Relaxed structures from a DFT study of interstitial F at the threading mixed (a+c) dislocation in GaN (P63mc)

They can include metastable forms and reference structures, such as a clean host or a free molecule. Learned potentials proposed many of the starting structures, and made any amorphous part.

The defect in the dipole's cell (FGa336N336, charge +2, net moment 1 μB), relaxed in r2SCAN:
673
Lattice="19.2073 -19.3712 2.4399 18.9034 19.3712 -3.2153 0 0 10.3674" pbc="T T T"
N 13.811 11.978 -2.031
N 21.734 9.211 -1.768
N 17.021 11.962 -1.798
N 23.368 11.992 -1.781
N 20.215 11.972 -1.724
N 15.648 14.8 -1.69
N 18.817 14.751 -1.6
N 21.974 14.757 -1.607
Ga 28.051 7.451 -1.53
Ga 13.728 10.09 -1.477
Ga 26.467 10.161 -1.379
N 20.665 17.535 -1.394
N 17.493 17.562 -1.38
Ga 15.32 7.259 -1.347
Ga 26.619 4.726 -1.162
Ga 24.922 7.427 -1.217
Ga 16.937 10.087 -1.224
Ga 23.322 10.155 -1.174
Ga 15.428 12.907 -1.213
Ga 24.963 12.914 -1.175
Ga 18.567 7.334 -1.125
Ga 21.769 7.386 -1.087
Ga 20.147 10.121 -1.124
Ga 18.634 12.883 -1.073
Ga 21.814 12.902 -1.062
Ga 23.5 4.661 -0.965
Ga 20.333 4.61 -0.925
Ga 17.271 15.688 -0.919
Ga 20.427 15.671 -0.894
Ga 28.584 2.103 -0.848
Ga 22.272 1.877 -0.673
Ga 25.412 1.958 -0.749
Ga 19.121 18.453 -0.671
Ga 35.356 0.969 -0.604
Ga 32.213 1.238 -0.618
Ga 19.124 1.825 -0.646
Ga 27.214 -0.69 -0.441
N 32.571 4.771 -0.402
N 7.092 4.648 -0.269
Ga 12.854 0.542 -0.129
Ga 34.173 3.772 -0.126
N 10.366 4.578 -0.092
Ga 9.887 0.846 0.042
N 8.874 7.404 -0.047
Ga 3.586 0.924 0.071
Ga 6.743 0.917 0.055
N 10.543 10.213 0.138
N 29.554 4.803 0.232
Ga 16.784 -3.799 0.291
Ga 5.454 3.701 0.274
Ga 8.661 3.67 0.347
N 12.131 7.316 0.257
N 13.738 4.395 0.434
N 27.987 7.474 0.409
Ga 7.217 6.476 0.462
N 13.762 10.123 0.495
N 31.894 -4.635 0.56
Ga 11.934 3.577 0.576
N 15.348 7.257 0.625
N 26.42 10.187 0.565
N 12.212 -4.764 0.722
Ga 31.188 4.086 0.683
Ga 10.433 6.414 0.665
N 24.899 7.422 0.728
N 16.946 10.099 0.741
Ga 15.401 -6.592 0.812
N 26.593 4.697 0.78
N 18.578 7.319 0.837
N 20.137 10.128 0.832
N 23.296 10.167 0.775
N 15.424 12.935 0.757
N 24.917 12.949 0.773
N 10.658 -7.435 0.876
Ga 31.388 -6.448 0.949
N 17.126 4.493 0.929
Ga 29.612 6.608 0.856
N 21.767 7.374 0.865
Ga 12.093 9.188 0.921
N 18.614 12.907 0.887
N 21.78 12.928 0.89
N 20.356 4.578 1.033
N 23.513 4.63 0.985
Ga 28.03 9.274 1.046
N 17.226 15.719 1.041
N 33.517 -1.701 1.079
N 28.643 2.017 1.103
Ga 13.685 6.28 1.052
N 20.38 15.705 1.06
N 7.571 -7.387 1.235
Ga 13.858 -4.041 1.166
N 25.463 1.897 1.208
Ga 15.319 9.132 1.244
Ga 13.785 11.95 1.204
Ga 12.289 -6.585 1.323
N 9.244 -4.665 1.272
N 32.256 1.307 1.32
N 15.996 1.639 1.34
N 19.15 1.779 1.311
N 22.307 1.84 1.283
Ga 26.509 6.538 1.289
Ga 24.895 9.249 1.335
N 19.074 18.491 1.282
Ga 33.319 -3.582 1.43
N 30.297 -0.515 1.358
N 35.376 1.012 1.355
Ga 28.193 3.845 1.365
Ga 16.972 6.381 1.421
Ga 18.544 9.18 1.434
Ga 16.996 11.949 1.421
Ga 10.706 -9.243 1.485
N 6.19 -4.608 1.508
N 27.299 -0.798 1.502
Ga 20.203 6.443 1.548
Ga 23.379 6.484 1.504
Ga 21.74 9.22 1.464
Ga 20.2 11.964 1.504
Ga 23.368 11.988 1.454
Ga 15.614 14.761 1.536
N 11.204 -1.987 1.569
N 21.045 -0.961 1.615
N 24.19 -0.91 1.552
Ga 15.586 3.513 1.578
Ga 25.126 3.752 1.643
Ga 18.788 14.732 1.626
Ga 21.951 14.742 1.625
N 29.262 -3.454 1.708
N 8.073 -1.848 1.696
N 14.748 -1.375 1.69
N 17.879 -1.056 1.695
Ga 18.805 3.649 1.732
Ga 21.99 3.702 1.741
Ga 9.18 -6.508 1.779
N 4.921 -1.83 1.78
Ga 35.175 -0.863 1.798
N 12.829 0.571 1.8
N 34.147 3.851 1.807
Ga 17.473 17.536 1.844
Ga 20.637 17.515 1.834
Ga 10.843 -3.826 1.851
N 22.979 -3.706 1.879
N 26.144 -3.655 1.862
Ga 32.105 -0.614 1.88
Ga 27.125 1.077 1.92
N 19.843 -3.75 1.98
N 3.613 0.945 2.026
N 6.771 0.943 2.009
N 9.904 0.886 1.994
Ga 20.786 0.914 2.041
Ga 23.941 0.964 1.986
Ga 30.367 1.482 1.978
N 23.081 -14.723 2.129
N 21.614 -6.492 2.149
N 24.809 -6.461 2.115
Ga 7.786 -3.707 2.144
Ga 17.656 0.832 2.084
Ga 33.861 1.997 2.129
N 19.909 -14.726 2.194
N 23.272 -9.229 2.238
N 16.755 -3.885 2.228
Ga 28.991 -1.617 2.18
Ga 14.652 0.578 2.24
N 5.483 3.724 2.232
N 21.636 -11.984 2.261
N 24.837 -11.965 2.251
N 20.094 -9.255 2.336
N 26.496 -9.193 2.311
N 18.468 -6.545 2.343
N 28.07 -6.404 2.268
Ga 4.668 -3.69 2.276
Ga 22.675 -1.834 2.32
Ga 25.826 -1.77 2.268
N 8.696 3.704 2.309
N 16.787 -14.669 2.379
N 18.478 -11.978 2.419
Ga 19.53 -1.884 2.402
Ga 12.875 -1.392 2.401
Ga 9.71 -0.999 2.393
N 7.244 6.495 2.423
Ga 16.382 -2.038 2.512
Ga 3.375 -0.919 2.515
Ga 6.536 -0.925 2.468
N 11.968 3.599 2.536
N 31.066 3.751 2.494
Ga 19.63 -18.45 2.551
N 16.939 -9.265 2.598
Ga 21.457 -4.628 2.641
Ga 24.607 -4.584 2.586
Ga 27.866 -4.478 2.578
N 10.472 6.434 2.632
Ga 21.487 -15.682 2.733
N 15.34 -11.945 2.733
Ga 11.565 1.702 2.721
Ga 8.391 1.824 2.739
Ga 5.226 1.857 2.727
Ga 18.346 -15.68 2.843
Ga 23.23 -7.374 2.804
N 15.341 -6.566 2.751
Ga 18.374 -4.693 2.826
Ga 2.063 1.849 2.752
Ga 32.677 4.673 2.846
N 29.552 6.541 2.793
Ga 20.068 -12.923 2.935
Ga 23.23 -12.905 2.851
Ga 21.698 -10.157 2.92
Ga 24.878 -10.121 2.899
Ga 20.084 -7.418 2.92
Ga 26.44 -7.314 2.858
N 31.418 -6.397 2.899
N 12.126 9.199 2.893
Ga 28.088 -10.108 3.05
N 13.793 -9.245 2.993
N 13.725 -3.791 2.989
Ga 7.107 4.621 2.954
N 13.741 6.294 3.03
N 27.983 9.246 2.986
Ga 18.555 -10.172 3.099
Ga 10.364 4.536 3.12
Ga 16.944 -12.895 3.165
N 12.211 -11.899 3.177
Ga 16.971 -7.452 3.212
Ga 29.679 -7.285 3.207
N 26.456 6.492 3.232
Ga 8.856 7.386 3.17
N 15.331 9.158 3.212
N 13.745 12.056 3.166
N 12.224 -6.526 3.264
Ga 15.32 -4.735 3.307
N 28.099 3.746 3.305
N 24.868 9.233 3.28
Ga 15.419 -10.154 3.428
N 10.648 -9.206 3.426
N 33.276 -3.57 3.374
N 16.99 6.371 3.385
N 18.55 9.184 3.394
N 21.731 9.212 3.416
Ga 10.493 10.196 3.355
N 16.994 11.979 3.386
N 23.364 11.992 3.403
N 15.537 3.517 3.522
Ga 29.7 4.748 3.473
N 20.191 6.423 3.504
N 23.346 6.452 3.453
Ga 12.086 7.293 3.466
N 20.205 11.976 3.46
N 15.546 14.82 3.497
Ga 13.837 -12.811 3.573
N 25.066 3.695 3.588
N 18.786 14.756 3.584
N 21.963 14.758 3.577
Ga 13.848 -7.456 3.654
N 9.121 -6.46 3.722
Ga 31.775 -4.676 3.697
N 18.765 3.618 3.689
N 21.943 3.659 3.694
Ga 13.769 4.415 3.665
Ga 28.05 7.45 3.653
Ga 13.702 10.133 3.704
N 10.751 -3.739 3.791
N 35.135 -0.833 3.751
N 32.095 -0.615 3.817
Ga 15.313 7.273 3.835
Ga 26.466 10.161 3.805
N 20.658 17.535 3.789
N 17.478 17.565 3.802
Ga 12.275 -10.114 3.851
N 23.885 0.908 3.94
N 27.072 1.004 3.874
N 30.295 1.34 3.916
Ga 12.364 -4.736 3.966
N 17.606 0.789 4.032
N 20.733 0.863 3.993
Ga 26.62 4.722 4.021
Ga 24.923 7.425 3.967
Ga 16.927 10.099 3.959
Ga 23.32 10.155 4.01
Ga 15.392 12.922 3.978
Ga 24.961 12.914 4.008
Ga 10.721 -7.422 4.121
N 7.723 -3.655 4.09
N 28.948 -1.739 4.135
N 33.85 2.07 4.079
Ga 17.088 4.547 4.142
Ga 18.564 7.339 4.058
Ga 21.769 7.385 4.096
Ga 20.143 10.124 4.06
Ga 18.621 12.887 4.113
Ga 21.809 12.903 4.122
N 4.614 -3.648 4.226
N 25.786 -1.834 4.221
N 14.612 0.547 4.172
Ga 23.505 4.654 4.217
N 22.627 -1.888 4.273
Ga 33.498 -1.732 4.303
N 12.825 -1.327 4.336
Ga 28.595 2.092 4.34
Ga 20.335 4.61 4.258
Ga 17.235 15.696 4.263
Ga 20.413 15.672 4.289
N 19.477 -1.941 4.355
N 6.482 -0.879 4.423
N 9.658 -0.947 4.354
Ga 25.433 1.932 4.429
N 19.651 -18.424 4.506
Ga 7.593 -7.389 4.477
Ga 9.268 -4.695 4.515
N 24.584 -4.626 4.54
N 16.376 -2.118 4.46
N 3.323 -0.879 4.468
Ga 19.128 1.825 4.537
Ga 22.281 1.872 4.51
Ga 19.115 18.452 4.513
N 21.406 -4.671 4.591
N 27.851 -4.557 4.552
Ga 30.304 -0.522 4.62
Ga 35.355 0.968 4.579
Ga 32.21 1.236 4.559
Ga 15.98 1.718 4.563
N 21.506 -15.661 4.686
Ga 6.179 -4.625 4.746
Ga 27.303 -0.778 4.713
N 11.505 1.789 4.68
N 2.014 1.888 4.705
N 5.184 1.896 4.681
N 8.356 1.872 4.696
N 18.351 -15.651 4.792
N 23.242 -12.889 4.805
N 23.209 -7.391 4.76
N 26.445 -7.337 4.825
N 18.293 -4.75 4.769
Ga 11.155 -2.071 4.8
Ga 21.028 -0.921 4.842
Ga 24.175 -0.875 4.783
N 32.578 4.778 4.781
N 20.061 -12.907 4.884
N 21.685 -10.155 4.871
N 24.887 -10.118 4.857
N 20.037 -7.438 4.867
Ga 8.038 -1.881 4.923
Ga 14.734 -1.282 4.929
Ga 17.868 -0.992 4.918
N 7.093 4.649 4.916
N 18.518 -10.171 5.044
N 28.121 -10.105 5.017
Ga 4.89 -1.851 5.01
N 16.914 -12.872 5.106
Ga 22.965 -3.672 5.103
Ga 26.15 -3.622 5.061
Ga 29.367 -3.477 5.119
Ga 12.855 0.542 5.054
Ga 34.174 3.772 5.057
N 10.367 4.579 5.092
N 8.877 7.409 5.138
N 16.896 -7.478 5.154
N 29.726 -7.284 5.177
N 15.195 -4.813 5.245
Ga 19.837 -3.711 5.212
Ga 9.888 0.846 5.225
Ga 6.743 0.917 5.239
Ga 18.112 -17.511 5.262
Ga 24.786 -6.429 5.343
Ga 3.585 0.923 5.255
N 10.549 10.231 5.331
Ga 19.961 -14.759 5.428
Ga 23.115 -14.748 5.359
N 15.36 -10.169 5.369
Ga 21.613 -6.465 5.381
N 29.552 4.813 5.411
N 12.131 7.319 5.441
N 13.768 -12.854 5.512
Ga 21.665 -11.993 5.494
Ga 24.843 -11.973 5.476
Ga 23.274 -9.217 5.467
Ga 26.475 -9.186 5.529
Ga 28.016 -6.365 5.48
N 31.264 -4.388 5.488
Ga 16.788 -3.799 5.474
Ga 5.455 3.702 5.458
Ga 8.661 3.67 5.53
Ga 16.863 -14.717 5.619
Ga 20.12 -9.246 5.573
N 13.769 -7.482 5.594
Ga 18.492 -6.517 5.584
N 13.737 4.396 5.618
Ga 7.218 6.478 5.646
N 27.987 7.478 5.592
Ga 18.53 -11.995 5.658
N 13.763 10.129 5.671
N 26.42 10.188 5.749
N 12.212 -10.14 5.79
Ga 16.988 -9.276 5.84
Ga 11.934 3.577 5.759
Ga 10.434 6.416 5.848
N 15.346 7.259 5.806
N 12.213 -4.764 5.905
Ga 31.189 4.105 5.858
N 24.897 7.424 5.911
N 16.947 10.101 5.923
N 15.435 12.941 5.945
Ga 15.406 -11.982 5.975
Ga 15.402 -6.592 5.996
N 26.59 4.705 5.962
Ga 29.612 6.616 6.04
N 18.577 7.32 6.02
N 21.765 7.377 6.048
N 20.137 10.129 6.015
N 23.295 10.168 5.959
N 24.917 12.949 5.956
N 10.657 -7.435 6.06
Ga 31.287 -6.308 6.06
N 17.125 4.494 6.111
Ga 12.097 9.192 6.103
N 18.617 12.908 6.071
N 21.782 12.928 6.074
Ga 13.852 -9.277 6.236
N 20.354 4.58 6.216
N 23.507 4.637 6.166
Ga 13.686 6.281 6.235
Ga 28.03 9.277 6.23
N 17.246 15.726 6.215
N 20.386 15.707 6.242
Ga 13.86 -4.04 6.349
N 33.49 -1.672 6.261
N 28.64 2.032 6.289
Ga 12.282 -11.938 6.42
N 7.569 -7.387 6.419
N 25.444 1.918 6.382
Ga 15.32 9.133 6.423
Ga 13.787 11.959 6.36
Ga 12.289 -6.585 6.507
N 9.243 -4.666 6.456
N 30.275 -0.514 6.545
N 35.372 1.014 6.538
N 32.248 1.311 6.501
N 15.995 1.639 6.524
N 19.147 1.78 6.494
N 22.301 1.843 6.465
Ga 28.194 3.861 6.545
Ga 26.508 6.544 6.472
Ga 24.895 9.251 6.519
N 19.076 18.493 6.466
Ga 33.23 -3.533 6.6
N 27.236 -0.74 6.65
Ga 16.971 6.382 6.604
Ga 18.544 9.18 6.617
Ga 21.74 9.221 6.647
Ga 17.001 11.948 6.605
Ga 23.369 11.988 6.638
Ga 10.705 -9.243 6.669
N 6.186 -4.608 6.692
N 24.173 -0.902 6.734
Ga 20.202 6.444 6.732
Ga 23.376 6.488 6.687
Ga 20.203 11.964 6.688
Ga 15.641 14.771 6.712
N 11.203 -1.987 6.753
N 21.038 -0.958 6.797
Ga 15.585 3.514 6.762
Ga 25.118 3.766 6.823
Ga 18.797 14.734 6.809
Ga 21.954 14.743 6.808
N 28.846 -3.305 6.916
N 8.072 -1.848 6.879
N 14.747 -1.375 6.873
N 17.877 -1.055 6.878
Ga 18.804 3.65 6.914
Ga 21.987 3.705 6.924
Ga 9.179 -6.508 6.962
Ga 10.842 -3.826 7.034
N 26.092 -3.649 7.02
N 4.918 -1.83 6.964
Ga 35.165 -0.857 6.987
N 12.828 0.571 6.983
N 34.145 3.85 6.991
Ga 17.475 17.538 7.028
Ga 20.639 17.515 7.017
N 22.962 -3.703 7.057
Ga 32.08 -0.595 7.081
Ga 27.093 1.12 7.088
N 18.061 -17.466 7.215
N 19.837 -3.749 7.162
N 3.612 0.944 7.21
N 6.77 0.943 7.193
N 9.903 0.885 7.178
Ga 20.781 0.915 7.223
Ga 23.932 0.971 7.167
Ga 30.373 1.533 7.17
N 23.081 -14.723 7.313
N 21.614 -6.492 7.333
N 24.809 -6.46 7.304
Ga 7.784 -3.708 7.328
Ga 17.654 0.832 7.267
Ga 33.858 1.997 7.311
N 19.909 -14.726 7.377
N 21.636 -11.985 7.445
N 24.838 -11.966 7.434
N 23.272 -9.23 7.421
N 16.754 -3.884 7.41
Ga 25.797 -1.759 7.442
Ga 28.871 -1.466 7.374
Ga 14.651 0.578 7.424
N 5.483 3.724 7.416
N 20.094 -9.255 7.52
N 26.497 -9.196 7.492
N 18.468 -6.544 7.527
N 28.067 -6.395 7.455
Ga 4.663 -3.69 7.46
Ga 22.662 -1.831 7.501
N 8.696 3.703 7.493
N 16.788 -14.669 7.562
N 18.479 -11.977 7.602
Ga 19.525 -1.884 7.585
Ga 12.874 -1.392 7.584
Ga 9.709 -0.999 7.577
N 7.245 6.496 7.606
Ga 19.629 -18.45 7.735
Ga 16.38 -2.037 7.695
Ga 3.372 -0.92 7.699
Ga 6.534 -0.926 7.651
N 11.967 3.598 7.719
N 31.06 3.749 7.666
N 16.94 -9.264 7.781
Ga 21.445 -4.628 7.824
Ga 24.567 -4.584 7.764
Ga 27.695 -4.525 7.819
N 10.472 6.433 7.815
Ga 21.487 -15.682 7.917
N 15.342 -11.943 7.916
N 15.342 -6.566 7.935
Ga 11.565 1.701 7.904
Ga 2.062 1.849 7.935
Ga 8.39 1.824 7.923
Ga 5.225 1.857 7.91
Ga 18.346 -15.681 8.026
Ga 23.23 -12.905 8.035
Ga 23.229 -7.377 7.989
Ga 26.44 -7.328 8.046
N 31.455 -6.326 8.048
Ga 18.37 -4.693 8.01
Ga 32.675 4.668 8.031
N 29.553 6.542 7.977
Ga 20.069 -12.923 8.119
Ga 21.698 -10.158 8.104
Ga 24.878 -10.122 8.083
Ga 20.084 -7.419 8.104
Ga 7.107 4.622 8.137
N 12.132 9.193 8.076
Ga 28.094 -10.1 8.235
N 13.794 -9.243 8.176
N 13.725 -3.79 8.171
N 13.742 6.29 8.214
N 27.984 9.246 8.17
Ga 16.944 -12.895 8.348
Ga 18.555 -10.172 8.283
Ga 10.363 4.534 8.303
N 12.213 -11.896 8.361
Ga 16.971 -7.451 8.396
Ga 29.722 -7.251 8.383
N 12.224 -6.525 8.448
N 26.456 6.496 8.415
Ga 8.857 7.387 8.353
N 15.351 9.133 8.393
Ga 15.32 -4.734 8.491
N 33.309 -3.56 8.543
N 28.098 3.758 8.485
N 24.869 9.234 8.464
Ga 10.499 10.197 8.532
Ga 15.42 -10.152 8.612
N 10.649 -9.205 8.61
N 16.996 6.363 8.568
N 23.345 6.456 8.636
Ga 12.086 7.288 8.65
N 18.558 9.177 8.577
N 15.536 3.515 8.706
Ga 29.701 4.75 8.66
N 20.193 6.421 8.687
Ga 13.84 -12.805 8.757
Ga 13.848 -7.455 8.838
N 25.058 3.711 8.769
Ga 13.767 4.411 8.848
N 9.122 -6.46 8.906
F 30.349 -3.623 8.87
N 35.134 -0.83 8.938
N 18.765 3.617 8.873
N 21.94 3.662 8.877
Ga 12.276 -10.111 9.035
Ga 31.847 -4.675 9.009
N 10.752 -3.739 8.975
N 32.081 -0.614 9.014
N 27.034 1.056 9.048
Ga 12.364 -4.735 9.149
N 23.873 0.919 9.123
N 30.297 1.366 9.104
N 17.603 0.789 9.216
N 20.727 0.865 9.176
Ga 10.721 -7.421 9.304
N 7.724 -3.655 9.274
N 28.811 -1.551 9.308
N 33.851 2.07 9.261
Ga 17.089 4.543 9.327
N 4.616 -3.648 9.409
N 25.749 -1.815 9.402
N 14.61 0.547 9.356
N 19.468 -1.941 9.539
N 22.607 -1.886 9.455
Ga 33.495 -1.733 9.489
N 12.824 -1.327 9.519
N 9.658 -0.947 9.537
N 16.372 -2.119 9.644
N 6.483 -0.879 9.606
N 19.648 -18.425 9.69
Ga 7.594 -7.388 9.66
Ga 9.268 -4.695 9.699
N 24.531 -4.628 9.72
N 27.69 -4.549 9.748
N 3.324 -0.878 9.652
Ga 15.978 1.718 9.747
N 21.387 -4.674 9.774
Ga 30.283 -0.493 9.809
N 21.505 -15.661 9.87
N 23.207 -7.395 9.943
Ga 6.18 -4.624 9.929
N 11.505 1.789 9.864
N 2.015 1.888 9.888
N 5.184 1.896 9.865
N 8.356 1.871 9.879
N 18.35 -15.651 9.975
N 23.242 -12.889 9.989
N 24.889 -10.118 10.041
N 26.452 -7.338 10.01
N 18.285 -4.751 9.953
Ga 11.154 -2.071 9.984
Ga 21.015 -0.918 10.027
Ga 24.146 -0.865 9.967
N 20.061 -12.908 10.068
N 21.684 -10.157 10.054
N 20.034 -7.44 10.051
Ga 8.039 -1.88 10.106
Ga 14.731 -1.282 10.113
Ga 17.862 -0.992 10.102
N 18.517 -10.172 10.227
N 28.126 -10.099 10.201
Ga 28.999 -3.262 10.227
Ga 4.891 -1.851 10.193
N 16.913 -12.873 10.29
N 16.895 -7.48 10.338
Ga 22.933 -3.67 10.294
Ga 26.048 -3.604 10.278
Ga 18.11 -17.51 10.446
N 29.767 -7.252 10.36
N 15.192 -4.814 10.429
Ga 19.826 -3.711 10.398
Ga 23.114 -14.748 10.543
Ga 24.783 -6.431 10.524
Ga 19.96 -14.759 10.612
N 15.359 -10.17 10.553
Ga 21.61 -6.467 10.564
N 13.766 -12.858 10.697
Ga 21.664 -11.994 10.678
Ga 24.844 -11.973 10.661
Ga 23.274 -9.219 10.652
Ga 26.476 -9.184 10.717
Ga 28.019 -6.356 10.674
Ga 16.861 -14.718 10.803
Ga 18.529 -11.996 10.842
Ga 20.119 -9.247 10.757
N 13.768 -7.483 10.778
Ga 18.49 -6.519 10.768
N 12.212 -10.14 10.974
Ga 16.987 -9.278 11.024
Ga 15.405 -11.984 11.159
Ga 13.852 -9.277 11.42
Ga 12.282 -11.937 11.604
N 18.061 -17.465 12.399
